Relaxed structures from a DFT study of these cases:
- an O vacancy with added 2 F near the interface of amorphous HfO2 on amorphous In2O3
- an O vacancy near the interface of amorphous HfO2 on amorphous In2O3

They can include metastable forms and reference structures, such as a clean host or a free molecule. Learned potentials proposed many of the starting structures, and made any amorphous part.

A periodic cell (F2Hf40In52O157), relaxed in r2SCAN:
251
Lattice="11 0 0 0 11 0 0 0 26.2338" pbc="T T T"
O 10.889 9.493 0.005
O 7.763 3.729 0.062
Hf 7.729 8.127 0.232
Hf 5.724 5.376 0.347
O 9.544 7.126 0.275
O 5.843 9.446 0.265
O 0.027 4.583 0.426
In 1.882 5.678 0.506
O 4.006 6.368 0.505
O 1.105 0.835 0.572
In 9.87 0.224 0.69
O 7.753 0.886 0.821
O 2.739 3.664 1.014
O 2.803 9.667 1.089
In 4.288 8.236 1.343
In 5.728 0.314 1.414
In 0.783 2.921 1.444
O 3.787 1.251 1.611
O 6.62 7.102 1.657
O 8.697 9.343 1.665
O 9.933 1.995 1.917
In 10.771 8.276 1.865
O 1.582 7.208 2.045
In 7.929 2.846 2.089
O 5.611 4.556 2.154
In 2.14 0.129 2.448
O 6.101 1.981 2.68
In 4.195 3.038 2.719
O 1.028 4.728 2.933
O 0.23 10.142 3.042
O 8.254 4.656 3.184
O 5.658 10.132 3.246
O 1.395 1.929 3.314
O 4.306 7.455 3.349
In 7.528 9.144 3.331
In 6.473 5.933 3.481
In 10.179 5.321 3.657
O 10.067 7.443 3.74
In 2.394 6.387 3.767
In 10.317 1.41 3.934
O 8.274 1.923 4.101
O 3.513 4.486 4.196
O 7.181 7.559 4.523
O 2.701 10.507 4.494
In 6.356 0.898 4.574
O 4.335 1.963 4.661
In 1.588 3.577 4.694
O 10.444 3.391 4.791
In 4.269 9.001 4.813
In 0.812 9.521 5.008
O 7.923 10.375 4.951
O 2.271 7.987 5.249
In 8.29 3.579 5.446
O 6.404 4.994 5.429
O 1.269 5.554 5.587
O 10.759 0.417 5.69
O 9.247 5.47 5.715
In 8.972 7.495 5.663
In 4.812 3.67 5.824
In 3.213 0.815 6.129
O 6.699 2.373 6.198
O 5.13 10.654 6.152
O 1.851 2.522 6.475
O 10.401 8.845 6.471
O 4.638 7.871 6.606
In 9.034 10.515 6.653
In 2.625 6.681 6.983
In 10.76 4.883 7.055
In 6.021 6.295 7.145
O 7.596 7.852 7.212
O 4.18 5.146 7.251
O 9.647 3.027 7.414
In 0.344 1.53 7.541
O 4.232 2.275 7.462
O 1.905 10.83 7.6
In 6.025 1.303 7.834
In 5.765 9.274 7.841
O 7.438 10.723 8.052
O 1.582 4.985 8.152
O 10.124 6.463 8.31
O 10.158 0.03 8.402
In 2.958 3.539 8.504
O 7.287 5.096 8.569
O 1.745 7.654 8.599
In 0.376 9.188 8.587
O 4.732 10.88 8.976
In 8.289 7.093 9.088
O 5.904 7.576 9.086
In 8.693 3.414 9.3
O 1.538 2.08 9.377
In 2.68 0.233 9.579
O 6.648 2.316 9.571
In 0.72 6.03 9.735
O 9.566 8.8 9.714
O 10.452 4.304 9.891
In 8.648 10.748 9.977
In 6.028 4.418 10.133
O 4.044 4.039 10.178
O 1.353 9.908 10.474
O 9.35 1.743 10.617
In 5.63 0.733 10.808
O 6.738 9.953 10.796
In 0.378 2.877 11.052
In 5.707 7.931 11.121
O 7.83 4.221 11.242
O 7.89 7.217 11.175
O 3.65 0.874 11.352
O 3.588 7.37 11.383
O 1.62 4.727 11.481
O 0.433 7.127 11.48
O 5.696 5.799 11.716
In 9.641 8.222 11.825
In 3.618 5.278 11.912
In 1.995 8.547 11.925
O 9.044 10.262 12.073
In 8.286 2.562 12.369
O 6.711 1.191 12.49
O 1.024 1.605 12.721
O 10.214 3.645 12.798
In 7.61 5.758 12.775
In 3.136 1.995 13
In 0.178 5.492 12.966
O 4.402 3.553 13.103
O 5.863 8.688 13.101
In 10.547 0.027 13.241
In 7.205 10.274 13.229
O 0.179 9.045 13.322
O 9.419 6.753 13.409
O 3.144 8.957 13.671
O 9.263 1.569 13.976
O 7.211 3.685 14.114
O 3.853 5.897 14.094
O 1.457 4.056 14.232
O 6.412 6.237 14.48
Hf 4.659 7.778 14.473
O 3.695 0.825 14.643
Hf 0.107 2.672 14.586
O 8.618 9.262 14.705
Hf 5.284 4.33 14.8
O 0.688 6.499 14.756
In 2.204 10.345 14.847
O 6.896 0.419 15.134
O 0.517 0.558 15.091
Hf 10.351 8.05 15.139
Hf 7.935 2.294 15.527
Hf 2.319 5.533 15.528
O 9.661 3.699 15.576
O 1.122 8.855 15.767
O 3.48 3.845 15.885
O 5.89 8.385 15.891
O 5.849 2.638 16.133
O 9.098 6.562 16.211
O 3.268 7.262 16.21
Hf 4.965 0.799 16.262
F 3.677 9.901 16.44
Hf 7.032 6.874 16.466
Hf 8.059 10.162 16.484
O 9.113 0.909 16.555
O 0.808 2.483 16.586
O 5.716 5.298 16.643
O 9.983 9.407 16.899
Hf 9.339 4.781 17.247
Hf 0.025 0.81 17.414
O 8.004 3.283 17.358
O 1.643 5.123 17.372
Hf 2.155 8.448 17.418
O 6.191 10.683 17.421
O 3.598 1.31 17.621
Hf 2.497 3.171 17.652
O 7.745 8.418 17.718
O 1.438 10.41 17.868
Hf 6.204 3.939 18.088
O 0.528 7.474 18.126
O 7.599 5.632 18.242
O 4.215 3.884 18.456
O 10.511 4.475 18.79
Hf 9.854 8.669 18.825
O 8.443 10.409 18.823
O 1.4 1.684 18.928
F 5.955 2.048 18.949
O 9.988 1.585 19.047
Hf 6.534 9.667 19.102
O 3.023 9.009 19.205
Hf 2.812 0.156 19.314
Hf 1.102 5.835 19.397
O 5.785 7.841 19.353
O 2.008 3.918 19.639
O 3.064 6.264 19.615
O 4.835 10.652 19.783
O 9.001 7.236 19.893
Hf 0.164 2.944 20.142
O 6.095 4.526 20.081
Hf 7.105 6.405 20.217
O 10.485 9.936 20.255
Hf 8.924 0.593 20.499
Hf 3.996 3.856 20.456
Hf 3.977 7.689 20.497
O 3.604 1.817 20.597
O 0.463 7.439 20.655
O 7.306 1.792 20.979
O 7.123 10.278 21.039
Hf 5.468 0.992 21.153
O 0.206 4.927 21.2
O 1.962 10.78 21.215
O 8.391 5.132 21.298
O 9.651 2.44 21.412
O 5.429 6.644 21.486
Hf 0.828 9.118 21.729
Hf 9.851 6.55 21.859
O 1.125 2.506 21.997
O 5.255 3.01 22.045
Hf 7.378 3.562 21.98
O 3.108 4.794 21.988
O 7.77 7.567 22.01
O 2.761 8.124 22.027
O 9.335 0.099 22.436
O 9.993 8.524 22.632
O 4.478 0.219 22.696
Hf 2.499 1.119 22.801
Hf 8.013 9.576 22.91
Hf 1.279 4.468 23.028
O 0.653 6.492 23.199
Hf 10.258 1.778 23.34
O 6.416 4.817 23.297
Hf 6.402 6.859 23.376
O 6.072 8.861 23.539
O 8.196 2.8 23.61
Hf 4.38 4.427 23.613
O 0.86 0.608 23.819
O 2.971 2.853 23.834
O 1.133 9.056 23.81
O 7.019 0.147 23.932
O 9.254 6.246 23.91
O 4.484 6.474 23.893
O 10.749 3.656 24.035
Hf 2.603 7.342 23.983
O 2.466 5.244 24.53
Hf 5.073 10.366 24.513
Hf 10.475 7.86 24.677
O 3.175 0.432 24.811
O 8.577 8.925 24.782
O 3.534 8.943 24.874
O 9.448 1.205 25.127
Hf 7.469 1.721 25.174
In 9.408 4.747 25.383
O 6.855 6.608 25.39
O 4.955 3.889 25.493
Hf 1.799 10.102 25.535
O 5.478 1.172 25.644
O 1.303 7.398 25.611
In 3.551 2.233 25.887

A periodic cell (F2Hf40In52O157), relaxed in r2SCAN:
251
Lattice="11 0 0 0 11 0 0 0 26.2338" pbc="T T T"
O 7.787 3.643 -0.002
O 10.86 9.491 0.023
Hf 7.694 8.136 0.222
Hf 5.63 5.436 0.349
O 9.504 7.141 0.27
O 5.809 9.449 0.279
O 10.979 4.58 0.441
In 1.817 5.69 0.549
O 3.926 6.406 0.518
In 9.813 0.229 0.641
O 1.054 0.826 0.584
O 7.711 0.878 0.758
O 2.709 3.674 1.001
O 2.772 9.671 1.115
In 5.714 0.324 1.414
In 0.757 2.91 1.44
In 4.273 8.26 1.389
O 3.77 1.263 1.61
O 6.548 7.128 1.652
O 8.661 9.339 1.671
O 9.902 1.975 1.899
In 10.727 8.304 1.897
In 7.921 2.846 2.067
O 5.587 4.574 2.134
O 1.528 7.229 2.075
In 2.12 0.137 2.464
O 6.095 1.994 2.664
In 4.183 3.046 2.72
O 1.03 4.738 2.922
O 8.261 4.678 3.103
O 0.206 10.158 3.085
O 5.644 10.143 3.249
O 1.377 1.936 3.307
In 7.506 9.145 3.347
O 4.264 7.477 3.374
In 6.503 5.916 3.468
In 10.171 5.313 3.644
O 10.027 7.432 3.739
In 2.37 6.403 3.789
In 10.296 1.382 3.921
O 8.259 1.938 4.091
O 3.504 4.484 4.197
O 7.165 7.55 4.529
O 2.696 10.524 4.508
In 6.356 0.908 4.576
O 4.346 1.964 4.661
O 10.431 3.38 4.748
In 1.573 3.58 4.694
In 4.26 9.011 4.843
O 7.93 10.388 4.949
In 0.818 9.549 5.048
O 2.264 8.002 5.284
O 6.428 4.979 5.416
In 8.317 3.557 5.484
O 1.265 5.558 5.588
O 10.752 0.435 5.705
O 9.261 5.461 5.716
In 8.975 7.49 5.663
In 4.822 3.675 5.819
In 3.224 0.827 6.144
O 6.708 2.364 6.21
O 5.129 10.652 6.161
O 1.855 2.531 6.477
O 10.398 8.847 6.481
O 4.648 7.874 6.63
In 9.035 10.513 6.666
In 2.642 6.694 7
In 10.773 4.907 7.086
In 6.044 6.296 7.138
O 4.202 5.154 7.241
O 7.609 7.857 7.213
O 9.656 3.036 7.396
O 4.244 2.284 7.464
In 0.362 1.534 7.557
O 1.92 10.838 7.619
In 6.036 1.31 7.854
In 5.777 9.278 7.865
O 7.449 10.727 8.061
O 1.617 5.019 8.152
O 10.14 6.483 8.334
O 10.174 0.036 8.412
In 2.982 3.56 8.508
O 7.307 5.106 8.555
O 1.766 7.675 8.618
In 0.396 9.204 8.617
O 4.753 10.889 8.997
In 8.299 7.111 9.102
O 5.937 7.585 9.113
In 8.727 3.418 9.299
O 1.583 2.088 9.385
In 2.71 0.244 9.609
O 6.668 2.32 9.585
O 9.588 8.811 9.735
O 10.523 4.279 9.828
In 0.748 6.05 9.754
In 8.677 10.757 10
In 6.063 4.434 10.138
O 4.074 4.077 10.172
O 1.376 9.93 10.511
O 9.392 1.747 10.609
In 5.676 0.736 10.835
O 6.784 9.965 10.801
In 0.445 2.903 11.062
O 7.89 4.235 11.199
O 7.919 7.222 11.194
In 5.757 7.944 11.157
O 3.699 0.872 11.387
O 3.634 7.408 11.439
O 1.648 4.769 11.473
O 0.468 7.159 11.495
O 5.735 5.797 11.737
In 3.646 5.3 11.917
In 9.666 8.234 11.853
In 2.027 8.576 11.976
O 9.09 10.278 12.107
In 8.349 2.581 12.347
O 6.768 1.209 12.514
O 1.099 1.627 12.74
O 10.276 3.659 12.773
In 7.667 5.744 12.79
In 0.213 5.517 12.989
In 3.226 1.958 13.071
O 4.42 3.577 13.11
O 5.898 8.737 13.126
In 10.63 0.045 13.24
In 7.26 10.305 13.288
O 9.455 6.762 13.421
O 0.209 9.05 13.367
O 3.171 9.014 13.716
O 9.335 1.598 13.967
O 7.31 3.785 14.031
O 3.868 5.936 14.096
O 1.5 4.092 14.238
O 6.451 6.277 14.481
Hf 4.681 7.81 14.484
Hf 0.18 2.683 14.595
O 3.783 0.863 14.763
Hf 5.33 4.397 14.758
O 0.727 6.544 14.762
O 8.652 9.289 14.765
In 2.293 10.374 14.977
O 0.575 0.556 15.104
O 6.967 0.497 15.182
Hf 10.425 8.103 15.177
Hf 8 2.361 15.475
O 9.752 3.76 15.544
Hf 2.348 5.568 15.55
O 3.509 3.9 15.936
O 5.886 8.376 15.92
O 1.183 8.865 15.858
O 5.902 2.761 15.951
O 9.157 6.62 16.225
O 3.289 7.272 16.247
Hf 5.059 0.946 16.409
Hf 7.069 6.916 16.468
Hf 8.097 10.242 16.518
O 9.153 0.998 16.565
O 0.853 2.47 16.597
O 5.721 5.356 16.645
F 3.676 9.899 16.561
O 10.046 9.559 16.95
Hf 9.416 4.833 17.21
O 8.042 3.397 17.268
Hf 0.06 0.784 17.431
O 1.579 5.126 17.36
O 6.152 10.561 17.363
Hf 2.219 8.432 17.528
O 3.569 1.335 17.668
Hf 2.495 3.216 17.671
O 7.816 8.442 17.724
Hf 6.228 3.983 18.029
O 1.459 10.4 17.979
O 0.49 7.504 18.145
O 7.613 5.673 18.248
F 6.104 1.932 18.258
O 4.267 3.806 18.527
O 10.504 4.475 18.81
Hf 9.831 8.682 18.814
O 8.384 10.476 18.809
O 1.429 1.731 18.967
O 10.027 1.57 19.063
Hf 6.504 9.703 19.107
O 3.167 9.116 19.256
Hf 2.868 0.206 19.372
Hf 1.072 5.856 19.4
O 2.971 6.49 19.381
O 5.807 7.861 19.373
O 2.049 3.971 19.666
O 9.008 7.236 19.916
O 4.939 10.798 19.869
Hf 0.169 2.959 20.146
O 6.147 4.432 20.095
Hf 7.121 6.401 20.202
O 10.411 9.92 20.275
Hf 8.894 0.62 20.464
Hf 4.055 3.701 20.515
Hf 3.972 7.682 20.496
O 7.207 1.805 20.741
O 0.46 7.445 20.685
O 3.634 1.75 20.761
O 7.133 10.243 21.071
O 0.21 4.937 21.214
O 1.879 10.792 21.214
O 8.391 5.158 21.315
O 9.559 2.502 21.379
Hf 5.578 0.808 21.514
O 5.43 6.624 21.469
Hf 0.8 9.131 21.74
Hf 7.409 3.52 21.884
Hf 9.848 6.56 21.867
O 1.062 2.496 22.003
O 3.163 4.77 21.956
O 7.757 7.605 22.014
O 2.748 8.09 22.032
O 5.32 2.886 22.167
O 9.293 0.135 22.411
O 9.976 8.544 22.661
O 4.234 10.958 22.735
Hf 2.434 1.087 22.83
Hf 8.006 9.574 22.898
Hf 1.282 4.46 23.025
O 6.42 4.805 23.234
O 0.632 6.481 23.22
Hf 10.205 1.803 23.309
Hf 6.416 6.828 23.365
O 6.772 0.329 23.57
O 8.192 2.81 23.565
Hf 4.398 4.413 23.616
O 6.114 8.853 23.635
O 0.788 0.613 23.837
O 2.959 2.843 23.814
O 1.129 9.057 23.823
O 9.211 6.282 23.918
O 4.497 6.465 23.914
O 10.741 3.67 24.034
Hf 2.587 7.329 23.994
O 2.47 5.238 24.515
Hf 5.004 10.324 24.542
Hf 10.452 7.878 24.696
O 8.556 9.019 24.814
O 3.116 0.446 24.872
O 3.5 8.925 24.915
O 9.344 1.143 25.051
Hf 7.41 1.771 25.123
In 9.387 4.76 25.364
O 6.848 6.583 25.398
O 4.963 3.882 25.501
O 5.462 1.129 25.617
O 1.267 7.384 25.619
Hf 1.764 10.098 25.568
In 3.533 2.245 25.888

A periodic cell (F2Hf40In52O157, charge +1, net moment 1 μB), relaxed in r2SCAN:
251
Lattice="11 0 0 0 11 0 0 0 26.2338" pbc="T T T"
O 10.867 9.491 0.011
Hf 7.698 8.139 0.221
Hf 5.61 5.455 0.344
O 9.51 7.142 0.265
O 5.816 9.452 0.261
O 10.983 4.581 0.436
O 3.912 6.425 0.51
In 9.82 0.229 0.636
O 1.062 0.828 0.57
In 1.81 5.698 0.576
O 7.719 0.875 0.749
O 2.717 3.679 0.986
O 2.781 9.681 1.103
In 5.722 0.327 1.4
In 0.766 2.908 1.424
In 4.282 8.273 1.394
O 3.78 1.269 1.593
O 6.536 7.139 1.644
O 8.666 9.338 1.667
O 9.912 1.975 1.888
In 10.731 8.315 1.898
In 7.933 2.845 2.059
O 5.585 4.582 2.121
O 1.532 7.249 2.082
In 2.131 0.142 2.456
O 6.102 1.999 2.651
In 4.19 3.048 2.711
O 1.04 4.75 2.908
O 8.264 4.679 3.096
O 0.208 10.172 3.076
O 5.646 10.145 3.234
O 1.388 1.943 3.294
In 7.508 9.15 3.345
O 4.267 7.48 3.374
In 6.505 5.919 3.46
In 10.176 5.32 3.629
O 10.033 7.44 3.737
In 2.375 6.412 3.791
In 10.308 1.386 3.911
O 8.27 1.937 4.081
O 3.512 4.485 4.19
O 7.169 7.551 4.521
O 2.699 10.527 4.501
In 6.361 0.912 4.562
O 4.353 1.962 4.652
O 10.441 3.388 4.739
In 1.582 3.583 4.682
In 4.26 9.014 4.841
O 7.925 10.389 4.95
In 0.818 9.551 5.038
O 2.265 8.01 5.289
O 6.429 4.979 5.406
In 8.321 3.562 5.465
O 1.279 5.561 5.582
O 10.759 0.441 5.7
O 9.262 5.466 5.702
In 8.976 7.495 5.658
In 4.824 3.674 5.811
In 3.228 0.829 6.136
O 6.717 2.366 6.198
O 5.132 10.651 6.157
O 1.863 2.535 6.47
O 10.399 8.853 6.479
O 4.649 7.87 6.626
In 9.04 10.524 6.658
In 2.648 6.697 7.001
In 10.781 4.912 7.06
In 6.046 6.293 7.122
O 4.206 5.151 7.242
O 7.601 7.855 7.208
O 9.673 3.045 7.398
In 0.369 1.54 7.55
O 4.251 2.283 7.459
O 1.925 10.838 7.621
In 6.045 1.309 7.837
In 5.782 9.278 7.848
O 1.614 5.018 8.149
O 7.456 10.726 8.063
O 10.136 6.479 8.319
O 10.182 0.042 8.406
In 2.988 3.562 8.498
O 7.307 5.114 8.554
O 1.773 7.679 8.626
In 0.402 9.211 8.603
O 4.765 10.888 8.995
In 8.297 7.111 9.092
O 5.933 7.599 9.116
In 8.737 3.432 9.292
O 1.593 2.089 9.389
In 2.717 0.238 9.604
O 6.679 2.323 9.571
In 0.738 6.057 9.74
O 9.586 8.814 9.72
O 10.515 4.299 9.863
In 8.691 10.769 9.987
In 6.061 4.43 10.124
O 4.073 4.065 10.175
O 1.368 9.94 10.523
O 9.406 1.756 10.604
In 5.691 0.746 10.812
O 6.806 9.976 10.835
In 0.459 2.905 11.057
O 7.883 4.233 11.199
O 7.918 7.223 11.193
In 5.758 7.949 11.152
O 3.716 0.834 11.389
O 1.653 4.777 11.47
O 0.457 7.164 11.49
O 3.645 7.426 11.553
O 5.727 5.796 11.729
In 9.66 8.248 11.825
In 3.645 5.289 11.918
In 2.003 8.588 11.993
O 9.112 10.296 12.101
In 8.363 2.579 12.339
O 6.758 1.233 12.51
O 1.126 1.639 12.761
O 10.282 3.658 12.776
In 7.657 5.736 12.775
In 0.214 5.52 12.961
In 3.269 1.909 13.07
O 4.402 3.573 13.127
O 5.869 8.759 13.119
In 10.67 0.05 13.22
In 7.253 10.317 13.242
O 9.442 6.772 13.418
O 0.181 9.043 13.385
O 3.103 9.033 13.771
O 9.361 1.595 13.963
O 7.319 3.787 14.033
O 3.859 5.933 14.125
O 1.466 4.13 14.247
Hf 4.65 7.821 14.431
O 6.452 6.279 14.47
Hf 0.186 2.682 14.592
O 0.723 6.587 14.726
O 8.552 9.239 14.738
O 3.82 0.844 14.789
Hf 5.324 4.405 14.758
O 0.591 0.526 15.122
Hf 10.294 8.025 15.107
In 2.312 10.387 15.07
O 6.993 0.522 15.176
Hf 8.017 2.374 15.465
Hf 2.314 5.565 15.543
O 9.759 3.754 15.552
O 3.499 3.912 15.942
O 5.763 8.325 15.945
O 1.12 8.795 15.938
O 5.913 2.783 15.953
O 9.122 6.59 16.188
O 3.157 7.337 16.224
Hf 5.085 0.976 16.429
Hf 7.024 6.919 16.449
Hf 8.108 10.26 16.484
O 9.195 0.986 16.554
O 0.874 2.468 16.588
O 5.692 5.362 16.648
F 3.614 9.87 16.665
O 10.084 9.46 16.832
Hf 9.406 4.83 17.215
O 8.049 3.383 17.275
O 1.541 5.117 17.344
O 6.169 10.55 17.324
Hf 0.088 0.81 17.443
O 3.564 1.341 17.661
Hf 2.502 3.237 17.673
Hf 2.26 8.373 17.701
O 7.816 8.449 17.675
Hf 6.233 3.987 18.023
O 1.427 10.356 18.007
F 6.103 1.926 18.241
O 7.605 5.678 18.23
O 0.455 7.493 18.174
O 4.276 3.809 18.535
O 10.492 4.48 18.82
Hf 9.818 8.673 18.788
O 8.423 10.468 18.756
O 1.446 1.745 18.965
O 10.044 1.575 19.059
Hf 6.517 9.711 19.087
O 2.895 6.665 19.211
O 3.225 9.17 19.331
Hf 2.895 0.234 19.389
Hf 1.039 5.85 19.408
O 5.813 7.877 19.374
O 2.066 4.008 19.66
O 4.989 10.854 19.839
O 9.017 7.239 19.893
O 6.163 4.424 20.087
Hf 0.18 2.962 20.158
Hf 7.131 6.397 20.202
O 10.405 9.895 20.262
Hf 8.913 0.609 20.452
Hf 4.083 3.676 20.526
Hf 3.976 7.658 20.504
O 7.229 1.798 20.72
O 0.478 7.425 20.716
O 3.621 1.742 20.778
O 7.174 10.232 21.036
O 0.213 4.926 21.218
O 1.869 10.794 21.207
O 8.409 5.153 21.293
O 9.57 2.493 21.373
Hf 5.62 0.794 21.534
O 5.435 6.612 21.453
Hf 0.799 9.131 21.741
Hf 7.434 3.511 21.869
O 3.192 4.792 21.923
Hf 9.855 6.553 21.88
O 1.074 2.495 21.996
O 7.767 7.593 21.998
O 2.758 8.069 22.025
O 5.344 2.868 22.155
O 9.311 0.127 22.396
O 9.98 8.538 22.661
O 4.236 10.935 22.711
Hf 2.45 1.081 22.821
Hf 8.02 9.566 22.887
Hf 1.296 4.452 23.028
O 6.432 4.802 23.208
O 0.624 6.463 23.237
Hf 10.215 1.793 23.308
Hf 6.442 6.82 23.372
O 6.77 0.329 23.519
O 8.206 2.805 23.553
Hf 4.412 4.421 23.61
O 6.124 8.85 23.609
O 0.801 0.607 23.831
O 2.971 2.851 23.788
O 1.138 9.046 23.818
O 9.196 6.278 23.911
O 4.52 6.467 23.914
O 10.754 3.662 24.03
Hf 2.596 7.324 24.004
O 2.494 5.237 24.496
Hf 5.01 10.316 24.527
Hf 10.459 7.873 24.701
O 8.553 9.012 24.804
O 3.13 0.453 24.854
O 3.506 8.929 24.904
O 9.347 1.124 25.036
Hf 7.421 1.777 25.12
In 9.396 4.756 25.357
O 6.857 6.577 25.398
O 4.978 3.887 25.489
O 5.478 1.124 25.592
O 1.274 7.375 25.619
Hf 1.77 10.11 25.558
In 3.548 2.251 25.875
O 7.812 3.621 26.216

A periodic cell (F2Hf40In52O157, charge +2), relaxed in r2SCAN:
251
Lattice="11 0 0 0 11 0 0 0 26.2338" pbc="T T T"
O 7.782 3.657 0.001
O 10.868 9.481 0.014
Hf 7.697 8.135 0.203
Hf 5.653 5.416 0.339
O 9.508 7.138 0.269
O 5.824 9.452 0.265
O 10.989 4.564 0.446
In 1.854 5.645 0.472
O 3.945 6.388 0.515
In 9.802 0.214 0.631
O 1.062 0.803 0.584
O 7.71 0.889 0.751
O 2.709 3.653 0.996
O 2.749 9.605 1.142
In 5.725 0.319 1.404
In 0.757 2.87 1.402
In 4.326 8.249 1.367
O 3.776 1.244 1.599
O 6.544 7.134 1.643
O 8.662 9.349 1.654
O 9.903 1.959 1.895
In 10.711 8.303 1.88
In 7.924 2.842 2.06
O 5.593 4.558 2.128
O 1.477 7.126 2.057
In 2.13 0.12 2.465
O 6.104 1.979 2.671
In 4.193 3.027 2.712
O 1.015 4.76 2.935
O 8.239 4.668 3.131
O 0.218 10.139 3.076
O 5.639 10.13 3.239
O 1.381 1.941 3.288
In 7.508 9.147 3.33
O 4.274 7.46 3.362
In 6.468 5.928 3.463
In 10.146 5.331 3.627
O 10.017 7.442 3.723
In 2.406 6.393 3.788
In 10.302 1.377 3.915
O 8.273 1.946 4.096
O 3.504 4.475 4.179
O 7.152 7.558 4.517
O 2.695 10.519 4.512
In 6.359 0.901 4.577
O 4.342 1.962 4.657
O 10.449 3.393 4.734
In 1.589 3.566 4.685
In 4.269 9.01 4.828
O 7.94 10.387 4.934
In 0.814 9.535 5.043
O 2.269 7.994 5.263
O 6.417 4.989 5.412
In 8.293 3.588 5.451
O 1.299 5.545 5.586
In 8.954 7.502 5.643
O 10.759 0.429 5.699
O 9.27 5.474 5.707
In 4.822 3.668 5.817
In 3.229 0.82 6.144
O 6.71 2.374 6.2
O 5.136 10.649 6.153
O 1.859 2.53 6.471
O 10.395 8.831 6.484
O 4.642 7.873 6.625
In 9.038 10.509 6.658
In 10.798 4.897 7.04
In 2.654 6.695 6.989
In 6.038 6.295 7.138
O 4.197 5.148 7.24
O 7.607 7.85 7.211
O 9.686 3.056 7.404
O 4.245 2.279 7.463
In 0.365 1.537 7.552
O 1.92 10.841 7.632
In 6.046 1.314 7.845
In 5.777 9.283 7.855
O 7.454 10.726 8.054
O 1.604 5.009 8.16
O 10.174 0.044 8.406
O 10.115 6.391 8.381
In 2.99 3.562 8.504
O 7.3 5.114 8.557
O 1.732 7.667 8.589
In 0.415 9.245 8.622
O 4.763 10.893 8.992
In 8.275 7.12 9.11
O 5.935 7.597 9.114
In 8.72 3.436 9.289
O 1.577 2.099 9.386
In 2.722 0.254 9.613
O 6.679 2.326 9.574
O 9.595 8.8 9.715
In 0.783 6.062 9.766
O 10.492 4.332 9.892
In 8.688 10.763 9.989
In 6.057 4.433 10.138
O 4.069 4.074 10.176
O 1.386 9.937 10.515
O 9.412 1.769 10.594
In 5.69 0.741 10.819
O 6.802 9.971 10.812
In 0.454 2.896 11.063
O 7.88 4.241 11.197
O 7.913 7.235 11.203
In 5.746 7.951 11.156
O 3.716 0.858 11.385
O 1.646 4.771 11.463
O 0.469 7.17 11.498
O 3.621 7.412 11.456
O 5.726 5.804 11.736
In 9.667 8.245 11.84
In 3.643 5.294 11.924
In 2.016 8.59 11.999
O 9.113 10.295 12.091
In 8.356 2.587 12.337
O 6.772 1.222 12.505
O 1.119 1.641 12.754
O 10.28 3.665 12.752
In 7.662 5.745 12.787
In 0.21 5.526 12.974
In 3.259 1.918 13.078
O 4.402 3.577 13.121
O 5.877 8.758 13.119
In 10.651 0.052 13.237
In 7.263 10.312 13.26
O 9.453 6.77 13.418
O 0.2 9.054 13.382
O 3.142 9.017 13.747
O 9.356 1.608 13.958
O 7.314 3.794 14.025
O 3.864 5.944 14.104
O 1.47 4.134 14.239
O 6.45 6.289 14.475
Hf 4.679 7.819 14.467
Hf 0.188 2.684 14.597
O 0.73 6.585 14.736
O 8.607 9.276 14.741
O 3.798 0.839 14.782
Hf 5.329 4.407 14.756
In 2.299 10.361 15.043
O 0.588 0.541 15.117
O 6.984 0.517 15.17
Hf 10.361 8.078 15.152
Hf 8.009 2.375 15.464
O 9.758 3.766 15.532
Hf 2.333 5.577 15.545
O 5.907 2.777 15.946
O 3.499 3.915 15.932
O 5.835 8.36 15.94
O 1.164 8.811 15.917
O 9.143 6.611 16.2
O 3.245 7.304 16.243
Hf 5.072 0.966 16.418
Hf 7.055 6.919 16.461
Hf 8.101 10.262 16.494
O 9.178 0.997 16.552
O 0.862 2.478 16.588
O 5.709 5.362 16.642
F 3.643 9.88 16.634
O 10.058 9.502 16.881
Hf 9.42 4.835 17.204
O 8.051 3.397 17.262
O 1.546 5.127 17.341
O 6.166 10.563 17.338
Hf 0.076 0.805 17.436
Hf 2.252 8.389 17.64
O 3.565 1.35 17.66
Hf 2.498 3.238 17.672
O 7.822 8.45 17.7
Hf 6.235 3.988 18.022
O 1.437 10.378 17.996
F 6.104 1.935 18.245
O 7.614 5.68 18.234
O 0.459 7.504 18.165
O 4.272 3.821 18.526
O 10.495 4.483 18.817
Hf 9.819 8.681 18.801
O 8.409 10.479 18.776
O 1.44 1.751 18.962
O 10.039 1.578 19.061
Hf 6.514 9.717 19.095
O 2.908 6.637 19.23
O 3.208 9.167 19.3
Hf 2.887 0.234 19.376
Hf 1.046 5.859 19.399
O 5.815 7.878 19.371
O 2.062 4.007 19.66
O 4.973 10.845 19.845
O 9.02 7.237 19.907
O 6.161 4.429 20.087
Hf 0.173 2.967 20.151
Hf 7.131 6.4 20.195
O 10.406 9.908 20.271
Hf 8.906 0.62 20.457
Hf 4.075 3.691 20.516
Hf 3.974 7.674 20.481
O 7.221 1.806 20.73
O 0.476 7.436 20.71
O 3.63 1.752 20.767
O 7.157 10.243 21.052
O 0.21 4.934 21.221
O 1.874 10.803 21.208
O 8.401 5.161 21.303
O 9.566 2.503 21.378
O 5.43 6.617 21.447
Hf 5.601 0.809 21.518
Hf 0.8 9.142 21.736
Hf 7.428 3.519 21.875
O 3.181 4.787 21.936
Hf 9.852 6.56 21.872
O 1.071 2.501 21.997
O 7.764 7.601 22.005
O 2.762 8.088 22.016
O 5.335 2.883 22.16
O 9.305 0.136 22.405
O 9.982 8.544 22.663
O 4.238 10.952 22.723
Hf 2.44 1.083 22.823
Hf 8.018 9.573 22.888
Hf 1.294 4.451 23.017
O 6.43 4.807 23.222
O 0.649 6.481 23.225
Hf 10.213 1.802 23.309
Hf 6.419 6.829 23.354
O 6.777 0.336 23.549
O 8.206 2.824 23.567
Hf 4.414 4.412 23.604
O 6.125 8.855 23.623
O 0.794 0.614 23.834
O 2.969 2.846 23.798
O 1.144 9.056 23.819
O 9.226 6.28 23.918
O 4.503 6.465 23.895
O 10.76 3.669 24.039
Hf 2.602 7.335 23.977
O 2.483 5.236 24.511
Hf 5.012 10.325 24.525
Hf 10.459 7.88 24.691
O 8.566 9.022 24.808
O 3.122 0.437 24.87
O 3.512 8.919 24.919
O 9.346 1.144 25.049
Hf 7.413 1.777 25.112
In 9.394 4.752 25.357
O 6.854 6.582 25.386
O 4.97 3.874 25.489
O 5.469 1.125 25.605
O 1.278 7.377 25.616
Hf 1.776 10.085 25.568
In 3.549 2.238 25.873
